Relaxed structures from a DFT study of Al on Si's site next to Sb on Si's site in Si (Fd-3m)

They can include metastable forms, forms that only their symmetry keeps from distorting, and reference structures, such as a clean host or a free molecule. Many lattices were held, and may come from another functional. Learned potentials proposed many of the starting structures, and made any amorphous part.

A supercell with the defect (1 Al, 1 Sb and 214 Si atoms), relaxed in r2SCAN:
216
Lattice="16.3327 0 0 0 0 16.3327 0 -16.3327 0" pbc="T T T"
Si 0.666 -15.625 0.695
Si 6.141 -15.635 0.684
Si 11.566 -15.648 0.682
Si 3.4 -12.929 0.679
Si 8.85 -12.925 0.683
Si 14.287 -12.928 0.682
Si 0.677 -10.212 0.682
Si 6.125 -10.209 0.681
Si 11.563 -10.212 0.683
Si 3.401 -7.497 0.679
Si 8.848 -7.487 0.681
Si 14.274 -7.503 0.684
Si 6.135 -4.762 0.679
Si 11.568 -4.762 0.678
Si 8.851 -2.039 0.682
Si 14.264 -2.027 0.694
Si 0.582 -4.88 0.797
Si 3.518 -1.944 0.794
Si 4.764 -14.286 2.041
Si 10.208 -14.289 2.043
Si 2.042 -11.568 2.043
Si 7.486 -11.568 2.043
Si 12.928 -11.568 2.043
Si 15.649 -8.853 2.043
Si 4.766 -8.849 2.043
Si 10.207 -8.846 2.043
Si 7.489 -6.127 2.043
Si 12.925 -6.124 2.041
Si 10.208 -3.402 2.043
Si 7.492 -0.677 2.043
Si 15.653 -14.271 2.059
Si 2.049 -6.166 2.083
Si 4.805 -3.41 2.082
Si 15.618 -3.388 2.067
Si 12.911 -0.681 2.059
Si 2.028 -0.646 2.067
Si 3.405 -15.635 3.42
Si 8.848 -15.648 3.406
Si 14.288 -15.65 3.403
Si 0.678 -12.917 3.416
Si 6.125 -12.928 3.404
Si 11.568 -12.93 3.404
Si 3.402 -10.209 3.404
Si 8.846 -10.208 3.404
Si 14.287 -10.21 3.406
Si 0.674 -7.512 3.428
Si 6.124 -7.486 3.403
Si 11.566 -7.487 3.404
Si 3.401 -4.762 3.413
Si 8.848 -4.764 3.403
Si 14.274 -4.767 3.42
Si 0.681 -2.042 3.411
Si 6.149 -2.036 3.428
Si 11.556 -2.04 3.415
Si 2.04 -14.28 4.774
Si 7.486 -14.289 4.764
Si 12.929 -14.29 4.765
Si 4.765 -11.568 4.764
Si 10.208 -11.568 4.764
Si 15.649 -11.564 4.77
Si 2.043 -8.86 4.776
Si 7.486 -8.847 4.764
Si 12.928 -8.847 4.763
Si 4.766 -6.127 4.766
Si 10.207 -6.126 4.763
Si 15.649 -6.127 4.769
Si 2.04 -3.401 4.772
Si 7.499 -3.404 4.776
Si 12.919 -3.4 4.774
Si 4.766 -0.677 4.769
Si 10.203 -0.677 4.77
Si 15.649 -0.677 4.765
Si 0.679 -15.651 6.127
Si 11.569 -15.65 6.126
Si 6.127 -15.649 6.127
Si 3.405 -12.925 6.129
Si 8.847 -12.929 6.126
Si 14.288 -12.931 6.127
Si 0.678 -10.211 6.128
Si 6.125 -10.208 6.125
Si 11.568 -10.209 6.126
Si 3.402 -7.487 6.126
Si 8.846 -7.487 6.125
Si 14.287 -7.489 6.127
Si 0.677 -4.765 6.129
Si 6.125 -4.764 6.126
Si 11.563 -4.767 6.128
Si 3.403 -2.039 6.129
Si 8.849 -2.039 6.128
Si 14.289 -2.041 6.127
Si 4.765 -14.289 7.485
Si 10.209 -14.289 7.486
Si 15.65 -14.29 7.486
Si 2.042 -11.563 7.48
Si 7.486 -11.568 7.485
Si 12.929 -11.57 7.486
Si 15.649 -8.854 7.481
Si 4.765 -8.847 7.485
Si 10.208 -8.847 7.485
Si 2.042 -6.126 7.485
Si 7.486 -6.126 7.484
Si 12.928 -6.126 7.485
Si 4.766 -3.402 7.485
Si 10.202 -3.403 7.479
Si 15.65 -3.402 7.487
Si 2.041 -0.678 7.487
Si 7.493 -0.677 7.481
Si 12.929 -0.678 7.486
Si 8.848 -15.65 8.847
Si 3.403 -15.649 8.845
Si 0.679 -12.916 8.833
Si 6.125 -12.93 8.847
Si 11.57 -12.931 8.848
Si 3.405 -10.212 8.842
Si 8.847 -10.209 8.846
Si 14.288 -10.21 8.848
Si 0.678 -7.499 8.834
Si 6.125 -7.487 8.845
Si 11.568 -7.487 8.847
Si 3.401 -4.762 8.846
Si 8.85 -4.767 8.842
Si 14.286 -4.765 8.844
Si 0.678 -2.04 8.848
Si 6.137 -2.04 8.834
Si 11.554 -2.04 8.832
Si 14.293 -15.655 8.851
Si 2.039 -14.268 10.184
Si 7.487 -14.289 10.206
Si 12.932 -14.292 10.209
Si 4.765 -11.568 10.206
Si 10.209 -11.569 10.206
Si 15.65 -11.57 10.207
Si 2.039 -8.857 10.196
Si 7.486 -8.847 10.205
Si 12.929 -8.848 10.206
Si 4.764 -6.125 10.202
Si 10.208 -6.126 10.205
Si 15.653 -6.142 10.188
Si 2.04 -3.401 10.206
Si 7.496 -3.4 10.196
Si 12.906 -3.4 10.183
Si 4.782 -0.681 10.188
Si 10.209 -0.677 10.206
Si 15.653 -0.682 10.214
Si 0.695 -15.625 11.542
Si 0.666 -4.779 11.541
Si 14.262 -2.057 11.54
Si 3.416 -2.027 11.541
Si 11.572 -15.655 11.572
Si 6.125 -15.65 11.566
Si 3.403 -12.928 11.565
Si 8.848 -12.931 11.567
Si 14.293 -12.934 11.572
Si 0.679 -10.211 11.567
Si 6.127 -10.21 11.565
Si 11.569 -10.21 11.567
Si 3.405 -7.503 11.552
Si 8.848 -7.489 11.565
Si 14.288 -7.487 11.566
Si 6.141 -4.767 11.552
Si 11.566 -4.765 11.565
Si 8.849 -2.041 11.567
Si 4.782 -14.271 12.93
Si 10.209 -14.289 12.927
Si 15.653 -14.297 12.931
Si 2.041 -11.571 12.928
Si 7.493 -11.564 12.927
Si 12.929 -11.569 12.927
Si 4.766 -8.853 12.927
Si 10.203 -8.853 12.926
Si 15.649 -8.849 12.926
Si 2.028 -6.15 12.896
Si 7.492 -6.126 12.927
Si 12.911 -6.142 12.93
Si 15.587 -3.461 12.862
Si 4.79 -3.387 12.895
Si 10.21 -3.401 12.927
Si 7.489 -0.676 12.926
Si 12.937 -0.681 12.931
Si 2.102 -0.614 12.864
Si 3.518 -4.877 14.194
Al 0.539 -1.901 14.151
Si 8.849 -15.65 14.29
Si 3.417 -15.624 14.277
Si 14.262 -15.623 14.307
Si 0.678 -12.931 14.289
Si 6.137 -12.917 14.289
Si 11.554 -12.915 14.29
Si 3.403 -10.212 14.289
Si 8.849 -10.21 14.289
Si 14.289 -10.21 14.291
Si 0.681 -7.494 14.292
Si 6.149 -7.511 14.286
Si 11.556 -7.498 14.289
Si 8.851 -4.765 14.288
Si 14.264 -4.777 14.276
Si 6.133 -2.042 14.291
Si 11.569 -2.039 14.289
Si 7.496 -14.279 15.649
Si 12.906 -14.266 15.649
Si 12.919 -8.857 15.65
Si 15.618 -6.15 15.638
Si 12.929 -3.4 15.65
Si 4.79 -0.646 15.637
Si 2.04 -14.289 15.651
Si 4.766 -11.568 15.652
Si 10.202 -11.562 15.652
Si 15.65 -11.57 15.651
Si 2.04 -8.855 15.651
Si 7.498 -8.859 15.654
Si 4.805 -6.166 15.659
Si 10.208 -6.126 15.652
Sb 2.046 -3.408 15.658
Si 7.495 -3.401 15.651
Si 10.21 -0.678 15.651
Si 15.586 -0.613 15.71

A supercell with the defect (1 Sb and 215 Si atoms, charge +1), relaxed in r2SCAN:
216
Lattice="16.3327 0 0 0 0 16.3327 0 -16.3327 0" pbc="T T T"
Si 0.683 -15.65 0.685
Si 6.129 -15.65 0.686
Si 11.566 -15.652 0.684
Si 3.405 -12.927 0.684
Si 8.846 -12.929 0.681
Si 14.29 -12.928 0.683
Si 0.682 -10.203 0.686
Si 6.125 -10.208 0.682
Si 11.567 -10.208 0.681
Si 3.404 -7.487 0.681
Si 8.845 -7.487 0.682
Si 14.288 -7.492 0.686
Si 0.68 -4.767 0.684
Si 6.124 -4.766 0.681
Si 11.565 -4.768 0.684
Si 3.405 -2.043 0.683
Si 8.841 -2.045 0.686
Si 14.288 -2.045 0.686
Si 4.766 -14.289 2.042
Si 10.206 -14.289 2.041
Si 15.652 -14.288 2.041
Si 2.044 -11.567 2.042
Si 7.486 -11.568 2.041
Si 12.928 -11.567 2.041
Si 4.765 -8.847 2.041
Si 10.207 -8.847 2.042
Si 15.653 -8.847 2.042
Si 2.044 -6.126 2.041
Si 7.486 -6.126 2.042
Si 12.928 -6.127 2.042
Si 4.766 -3.405 2.041
Si 10.206 -3.405 2.042
Si 15.652 -3.405 2.042
Si 2.045 -0.68 2.041
Si 7.486 -0.68 2.042
Si 12.928 -0.681 2.042
Si 3.405 -15.652 3.4
Si 8.842 -15.65 3.398
Si 14.289 -15.65 3.399
Si 0.681 -12.928 3.4
Si 6.125 -12.929 3.403
Si 11.566 -12.928 3.4
Si 3.404 -10.208 3.403
Si 8.846 -10.208 3.402
Si 14.288 -10.204 3.398
Si 0.682 -7.491 3.398
Si 6.125 -7.487 3.402
Si 11.567 -7.487 3.403
Si 3.405 -4.767 3.4
Si 8.846 -4.766 3.403
Si 14.29 -4.767 3.401
Si 0.683 -2.044 3.399
Si 6.129 -2.044 3.398
Si 11.566 -2.043 3.401
Si 2.046 -14.286 4.758
Si 7.486 -14.289 4.761
Si 12.928 -14.289 4.757
Si 4.766 -11.567 4.762
Si 10.207 -11.568 4.762
Si 15.655 -11.558 4.753
Si 2.044 -8.847 4.761
Si 7.486 -8.847 4.762
Si 12.928 -8.846 4.762
Si 4.765 -6.126 4.762
Si 10.207 -6.126 4.763
Si 15.65 -6.136 4.753
Si 2.044 -3.405 4.757
Si 7.486 -3.405 4.762
Si 12.927 -3.406 4.759
Si 4.775 -0.678 4.752
Si 10.197 -0.683 4.753
Si 15.653 -0.68 4.752
Si 0.68 -15.653 6.111
Si 6.127 -15.652 6.122
Si 11.549 -15.646 6.105
Si 3.404 -12.929 6.123
Si 8.844 -12.927 6.122
Si 14.285 -12.91 6.105
Si 0.681 -10.205 6.122
Si 6.125 -10.208 6.123
Si 11.566 -10.206 6.122
Si 3.405 -7.489 6.122
Si 8.846 -7.487 6.124
Si 14.29 -7.489 6.123
Si 0.687 -4.784 6.105
Si 6.127 -4.767 6.122
Si 11.567 -4.765 6.124
Si 3.423 -2.048 6.105
Si 8.844 -2.043 6.123
Si 14.292 -2.041 6.112
Si 4.769 -14.287 7.481
Si 10.202 -14.289 7.484
Si 15.667 -14.256 7.45
Si 2.046 -11.563 7.481
Si 7.486 -11.567 7.483
Si 12.928 -11.562 7.483
Si 4.766 -8.847 7.484
Si 10.206 -8.846 7.484
Si 15.652 -8.847 7.483
Si 2.044 -6.131 7.484
Si 7.486 -6.126 7.484
Si 12.926 -6.129 7.482
Si 4.771 -3.405 7.483
Si 10.204 -3.406 7.482
Si 15.639 -3.438 7.451
Si 2.077 -0.665 7.45
Si 7.486 -0.68 7.483
Si 12.895 -0.693 7.451
Si 14.177 -15.536 8.73
Si 0.797 -2.156 8.73
Si 3.417 -15.653 8.848
Si 8.842 -15.65 8.845
Si 0.68 -12.916 8.848
Si 6.127 -12.928 8.847
Si 11.549 -12.91 8.841
Si 3.405 -10.205 8.847
Si 8.842 -10.204 8.845
Si 14.289 -10.204 8.845
Si 0.682 -7.491 8.845
Si 6.129 -7.491 8.845
Si 11.566 -7.489 8.847
Si 3.422 -4.784 8.841
Si 8.844 -4.767 8.847
Si 14.292 -4.778 8.849
Si 6.129 -2.044 8.845
Si 11.555 -2.041 8.849
Si 2.077 -14.255 10.193
Si 7.486 -14.289 10.208
Si 12.895 -14.256 10.221
Si 4.775 -11.558 10.205
Si 10.197 -11.558 10.21
Si 15.653 -11.558 10.208
Si 2.044 -8.847 10.208
Si 7.486 -8.847 10.208
Si 12.928 -8.847 10.208
Si 4.775 -6.136 10.21
Si 10.196 -6.136 10.206
Si 15.652 -6.136 10.208
Si 2.076 -3.437 10.221
Si 7.486 -3.405 10.208
Si 12.894 -3.439 10.196
Si 4.775 -0.68 10.208
Si 10.196 -0.681 10.208
Sb 15.65 -0.683 10.21
Si 6.129 -15.65 11.572
Si 11.555 -15.654 11.568
Si 3.423 -12.91 11.576
Si 8.844 -12.928 11.57
Si 14.292 -12.917 11.568
Si 0.683 -10.204 11.572
Si 6.129 -10.204 11.572
Si 11.566 -10.206 11.57
Si 3.405 -7.489 11.57
Si 8.841 -7.492 11.572
Si 14.288 -7.491 11.572
Si 0.679 -4.777 11.568
Si 6.127 -4.767 11.57
Si 11.547 -4.785 11.577
Si 3.416 -2.041 11.568
Si 8.842 -2.045 11.572
Si 0.797 -15.536 11.684
Si 14.172 -2.161 11.688
Si 4.771 -14.289 12.932
Si 10.204 -14.288 12.934
Si 2.044 -11.562 12.932
Si 7.487 -11.567 12.932
Si 12.927 -11.565 12.934
Si 4.766 -8.846 12.932
Si 10.206 -8.848 12.932
Si 15.652 -8.847 12.933
Si 2.045 -6.129 12.934
Si 7.485 -6.127 12.932
Si 12.927 -6.132 12.933
Si 4.768 -3.406 12.934
Si 10.201 -3.406 12.933
Si 7.486 -0.68 12.933
Si 15.64 -14.256 12.965
Si 15.665 -3.439 12.966
Si 2.076 -0.693 12.965
Si 12.894 -0.668 12.966
Si 8.844 -15.652 14.294
Si 14.292 -15.654 14.305
Si 3.423 -15.646 14.312
Si 0.687 -12.91 14.312
Si 6.127 -12.927 14.295
Si 11.567 -12.929 14.293
Si 3.405 -10.206 14.295
Si 8.846 -10.208 14.293
Si 14.29 -10.206 14.294
Si 0.68 -7.489 14.294
Si 6.124 -7.487 14.294
Si 11.565 -7.49 14.295
Si 3.403 -4.765 14.293
Si 8.843 -4.768 14.295
Si 14.283 -4.785 14.313
Si 0.679 -2.041 14.305
Si 6.127 -2.043 14.294
Si 11.547 -2.05 14.313
Si 2.044 -14.289 15.659
Si 7.486 -14.289 15.654
Si 12.926 -14.287 15.657
Si 4.765 -11.568 15.653
Si 10.207 -11.568 15.653
Si 15.65 -11.558 15.663
Si 2.044 -8.846 15.654
Si 7.486 -8.847 15.653
Si 12.928 -8.848 15.654
Si 4.765 -6.126 15.653
Si 10.206 -6.127 15.654
Si 15.654 -6.136 15.664
Si 2.045 -3.406 15.657
Si 7.485 -3.405 15.654
Si 12.927 -3.405 15.66
Si 4.775 -0.683 15.663
Si 10.196 -0.679 15.664
Si 15.652 -0.681 15.664
